Relaxed crystal structures

WSe2 (P-6m2), relaxed in HSE06+D3:
{"group": "P-6m2", "cell": {"a": 3.237, "c": 6.873}, "sites": [["W", "1a", 0, 0, 0], ["Se", "2h", "1/3", "2/3", 0.2429]]}

W2S7 (P3m1), relaxed in HSE06+D3:
{"group": "P3m1", "cell": {"a": 6.319, "c": 9.707}, "sites": [["W", "1c", "2/3", "1/3", 0], ["W", "3d", 0.1665, 0.8335, 0.0017], ["S", "1a", 0, 0, 0.1605], ["S", "1a", 0, 0, 0.8431], ["S", "3d", 0.5009, 0.4991, 0.1611], ["S", "3d", 0.4992, 0.5008, 0.8414], ["S", "3d", 0.1678, 0.8322, 0.4548], ["S", "3d", 0.8323, 0.1677, 0.5448]]}

WS2 (P-62c), relaxed in HSE06+D3:
{"group": "P-62c", "cell": {"a": 8.258, "c": 12.44}, "sites": [["W", "2c", "1/3", "2/3", 0.25], ["W", "6h", 0.4772, 0.0957, 0.25], ["W", "6h", 0.1899, 0.2391, 0.25], ["S", "4f", "2/3", "1/3", 0.1238], ["S", "12i", 0.5234, 0.9037, 0.1241], ["S", "12i", 0.8107, 0.7606, 0.1251]]}

TaW12ReS28 (Pm), relaxed in HSE06+D3:
{"group": "Pm", "cell": {"a": 8.27, "b": 12.421, "c": 8.269, "beta": 120}, "sites": [["Ta", "1a", -0.0729, 0, 0.7229], ["Re", "1a", 0.4972, 0, 0.4354], ["W", "1a", 0.3581, 0, 0.0113], ["W", "1a", 0.7849, 0, 0.292], ["W", "1a", 0.0708, 0, 0.1548], ["W", "1a", 0.642, 0, 0.8657], ["W", "1a", 0.2173, 0, 0.5811], ["S", "2c", 0.5482, 0.1248, 0.2493], ["S", "2c", 0.4054, 0.1256, 0.8213], ["S", "2c", -0.0215, 0.1259, 0.529], ["S", "2c", 0.2642, 0.1254, 0.3911], ["S", "2c", 0.6826, 0.1261, 0.67], ["S", "2c", 0.1202, 0.1262, -0.0334], ["S", "2c", 0.832, 0.1261, 0.1024], ["W", "1b", 0.6669, 0.5, 0.3335], ["W", "1b", 0.5262, 0.5, 0.6204], ["W", "1b", 0.0962, 0.5, 0.4763], ["W", "1b", 0.3839, 0.5, 0.9046], ["W", "1b", 0.2406, 0.5, 0.1919], ["W", "1b", 0.9546, 0.5, 0.7638], ["W", "1b", 0.8119, 0.5, 0.0498], ["S", "2c", 0.3343, 0.3744, 0.6657], ["S", "2c", 0.9046, 0.3753, 0.5246], ["S", "2c", 0.6208, 0.3739, 0.0959], ["S", "2c", 0.478, 0.374, 0.3826], ["S", "2c", 0.7651, 0.3745, 0.8128], ["S", "2c", 0.0497, 0.374, 0.2391], ["S", "2c", 0.1944, 0.3752, 0.9531]]}

TaW5ReS22 (P1), relaxed in HSE06+D3:
{"group": "P1", "cell": {"a": 8.281, "b": 8.27, "c": 10.285, "alpha": 97.93, "beta": 93.28, "gamma": 119.99}, "sites": [["Ta", "1a", 0.9369, 0.724, -0.0003], ["Re", "1a", 0.5076, 0.4372, -0.0002], ["W", "1a", 0.3674, 0.011, 0], ["W", "1a", 0.7944, 0.2938, -0.0004], ["W", "1a", 0.0804, 0.1541, 0.0002], ["W", "1a", 0.651, 0.8672, -0.0007], ["W", "1a", 0.2251, 0.5811, 0.0011], ["S", "1a", 0.59, 0.2925, 0.153], ["S", "1a", 0.5254, 0.2072, 0.8461], ["S", "1a", 0.4471, 0.8634, 0.1556], ["S", "1a", 0.3807, 0.777, 0.845], ["S", "1a", 1.0182, 0.573, 0.1575], ["S", "1a", 0.9545, 0.4867, 0.8437], ["S", "1a", 0.306, 0.4326, 0.1542], ["S", "1a", 0.2408, 0.3491, 0.847], ["S", "1a", 0.726, 0.7174, 0.1548], ["S", "1a", 0.6604, 0.6303, 0.8447], ["S", "1a", 0.1633, 0.0089, 0.1564], ["S", "1a", 0.098, 0.9227, 0.8426], ["S", "1a", 0.8734, 0.1471, 0.1546], ["S", "1a", 0.8104, 0.0619, 0.8443], ["S", "1a", 0.7045, 0.6171, 0.4502], ["S", "1a", 0.074, 0.187, 0.4516], ["S", "1a", 0.3214, 0.6543, 0.4565], ["S", "1a", 0.4575, 0.1553, 0.4506], ["S", "1a", 0.5905, 0.7614, 0.5458], ["S", "1a", 0.2297, 0.0962, 0.5449], ["S", "1a", 0.1404, 0.4495, 0.551], ["S", "1a", 0.6805, 0.4085, 0.5475]]}

WS2 (P-62c), relaxed in r2SCAN+rVV10:
{"group": "P-62c", "cell": {"a": 8.386, "c": 13.024}, "sites": [["W", "2c", "1/3", "2/3", 0.25], ["W", "6h", 0.4767, 0.0955, 0.25], ["W", "6h", 0.1901, 0.2386, 0.25], ["S", "4f", "2/3", "1/3", 0.1297], ["S", "12i", 0.5236, 0.9042, 0.1298], ["S", "12i", 0.8102, 0.7612, 0.1303]]}

TaW2ReS8 (Amm2), relaxed in HSE06+D3:
{"group": "Amm2", "cell": {"a": 6.54, "b": 6.266, "c": 10.853}, "sites": [["Ta", "2a", 0, 0, 0], ["Re", "2a", 0, 0, 0.5002], ["W", "4d", 0, 0.2506, 0.2508], ["S", "4c", 0.2413, 0, 0.1699], ["S", "4c", 0.2354, 0, 0.666], ["S", "8f", 0.2398, 0.2445, 0.4168]]}

ZnPtW2S8 (P42/mcm), relaxed in HSE06+D3:
{"group": "P4_2/mcm", "cell": {"a": 5.069, "c": 22.446}, "sites": [["Pt", "2a", 0, 0, 0], ["Zn", "2b", 0, 0, 0.25], ["W", "4g", 0, 0, 0.1257], ["S", "8o", 0.2462, 0.2462, 0.0678], ["S", "8o", 0.2487, 0.2487, 0.3173]]}

W13Mo12Se24S26 (P-6), relaxed in HSE06+D3:
{"group": "P-6", "cell": {"a": 11.23, "c": 12.737}, "sites": [["W", "1a", 0, 0, 0], ["W", "3j", 0.0751, 0.3081, 0], ["W", "3j", 0.1545, 0.6165, 0], ["W", "3j", 0.3073, 0.2321, 0], ["W", "3j", 0.5389, 0.1542, 0], ["S", "2i", "2/3", "1/3", 0.1234], ["S", "6l", 0.7452, 0.6401, 0.1227], ["S", "6l", 0.8196, 0.9463, 0.1219], ["S", "6l", 0.9755, 0.5645, 0.1231], ["S", "6l", 0.2038, 0.4874, 0.1231], ["Mo", "1b", 0, 0, 0.5], ["Mo", "1d", "1/3", "2/3", 0.5], ["Mo", "1f", "2/3", "1/3", 0.5], ["Mo", "3k", 0.5006, 0.0002, 0.5], ["Mo", "3k", 0.1687, 0.3342, 0.5], ["Mo", "3k", 0.8306, 0.6653, 0.5], ["Se", "6l", 0.1686, 0.1661, 0.3714], ["Se", "6l", 0.3327, -0.0026, 0.3703], ["Se", "6l", 0.1659, 0.6654, 0.3697], ["Se", "6l", 0.6676, 0.1679, 0.3699]]}

TaW2ReS8 (Cmcm), relaxed in HSE06+D3:
{"group": "Cmcm", "cell": {"a": 6.264, "b": 10.852, "c": 11.946}, "sites": [["Ta", "4c", 0, 0.1655, 0.25], ["Re", "4c", 0, 0.6657, 0.25], ["W", "8g", 0.2506, 0.4163, 0.25], ["S", "8f", 0, 0.3353, 0.1181], ["S", "8f", 0, 0.8315, 0.1211], ["S", "16h", 0.2447, 0.5823, 0.1189]]}
